Relaxed point defects in Ca4Ta2O9 (P-3c1)

Each is one defect in a periodic cell, named by the atoms that it adds and removes. Nearby atoms may have rearranged, and its site needn't be the most stable one. Unless it was free, the lattice is the bulk crystal's, which may come from another functional.

One Ta vacancy (Ca32O72Ta15, net moment 1 μB), relaxed in r2SCAN:
119
Lattice="-11.2472 0 0 5.6236 -9.7404 0 -16.8708 9.7404 14.7365" pbc="T T T"
Ca -5.712 -6.307 0.288
Ca -2.869 -1.774 0.338
Ca -0.013 -6.476 0.436
Ca -8.378 -1.601 0.39
O 1.105 -8.404 1.256
O -7.753 -6.48 1.311
O -2.267 -6.531 1.262
O -4.538 -4.606 1.273
O 1.12 -4.615 1.279
O -1.769 -3.578 1.278
O -7.376 -3.514 1.283
O -4.986 -1.596 1.268
O -10.719 -1.528 1.315
O -7.344 0.258 1.314
O -11.293 -0.29 1.413
O -1.366 -0.308 1.527
Ta -2.857 -4.906 2.142
Ta -5.596 -0.007 2.135
Ta -8.429 -4.853 2.159
Ca -11.287 -3.293 2.925
Ca -5.62 -3.232 2.925
Ca -14.054 1.64 2.914
Ca -8.328 1.63 3.003
O -3.679 -6.153 3.603
O -9.197 -6.104 3.65
O -1.379 -4.994 3.626
O -9.114 -3.531 3.608
O -6.4 -1.22 3.648
O -4.098 -0.107 3.585
O -6.223 1.319 3.633
O -6.961 -4.9 3.673
O -3.493 -3.587 3.655
O -9.703 0.276 3.997
O -12.334 1.193 4.136
O -11.684 -1.724 4.372
Ca 0.028 -6.477 4.544
Ca -5.689 -6.596 4.58
Ca -2.67 -1.61 4.583
Ca -8.501 -1.527 4.571
Ta -2.863 -4.912 5.194
Ta -8.427 -4.808 5.202
Ta -11.214 0.016 5.229
Ta -5.552 -0.007 5.187
O -4.565 -5.07 6.028
O -10.174 -4.934 5.989
O -7.722 -3.251 6.034
O -4.566 -1.401 6.024
O -16.062 1.566 5.998
O -7.484 3.399 5.992
O -13.463 -3.403 6.109
O -7.202 -0.161 6.074
O -13.089 3.585 6.109
O -9.982 -1.146 6.34
O -12.907 -0.369 6.312
O -10.687 1.655 6.273
Ca -11.267 -2.953 6.731
Ca -13.901 1.556 6.92
Ca -5.604 -3.236 7.001
Ca -8.548 1.519 6.971
Ca -16.862 3.299 7.675
Ca -14.074 -1.628 7.793
Ca -8.383 -1.627 7.812
Ca -11.236 3.286 7.777
O -15.106 -3.529 8.703
O -9.463 -3.463 8.69
O -6.223 -1.552 8.7
O -15.128 0.23 8.7
O -17.854 1.402 8.682
O -14.752 3.343 8.684
O -9.114 3.274 8.707
O -17.996 5.045 8.689
O -12.369 5.132 8.701
O -11.993 -1.511 8.844
O -12.191 1.453 8.85
O -9.513 0.141 8.876
Ta -16.833 0.041 9.522
Ta -19.68 4.853 9.525
Ta -14.073 4.908 9.518
Ta -11.236 0.022 9.66
Ca -19.648 1.633 10.233
Ca -14.055 1.677 10.21
Ca -16.886 6.496 10.174
Ca -22.485 6.512 10.263
O -16.086 -1.261 11.084
O -18.306 0.021 11.075
O -16.097 1.291 11.077
O -18.958 3.585 11.09
O -13.338 3.64 11.075
O -21.176 4.85 11.077
O -15.536 4.926 11.081
O -18.949 6.13 11.072
O -13.333 6.211 11.079
O -10.612 -1.31 11.226
O -12.711 0.157 11.232
O -10.402 1.235 11.242
Ca -13.993 -1.604 11.859
Ca -8.463 -1.557 11.882
Ca -11.266 3.221 11.854
Ca -16.859 3.273 11.861
Ta -16.814 -0.008 12.568
Ta -19.717 4.857 12.571
Ta -14.069 4.944 12.565
Ta -11.247 0.02 12.716
O -17.431 1.602 13.438
O -20.745 3.489 13.444
O -15.111 3.584 13.443
O -23.599 4.703 13.414
O -20.378 6.452 13.413
O -23.534 8.42 13.443
O -15.13 -0.228 13.453
O -18.021 4.615 13.453
O -14.723 6.507 13.46
O -17.91 8.371 13.546
O -20.788 -0.167 13.601
O -11.91 1.594 13.63
Ca -19.514 1.668 14.22
Ca -14.152 1.717 14.263
Ca -16.899 6.413 14.298
Ca -22.522 6.547 14.349
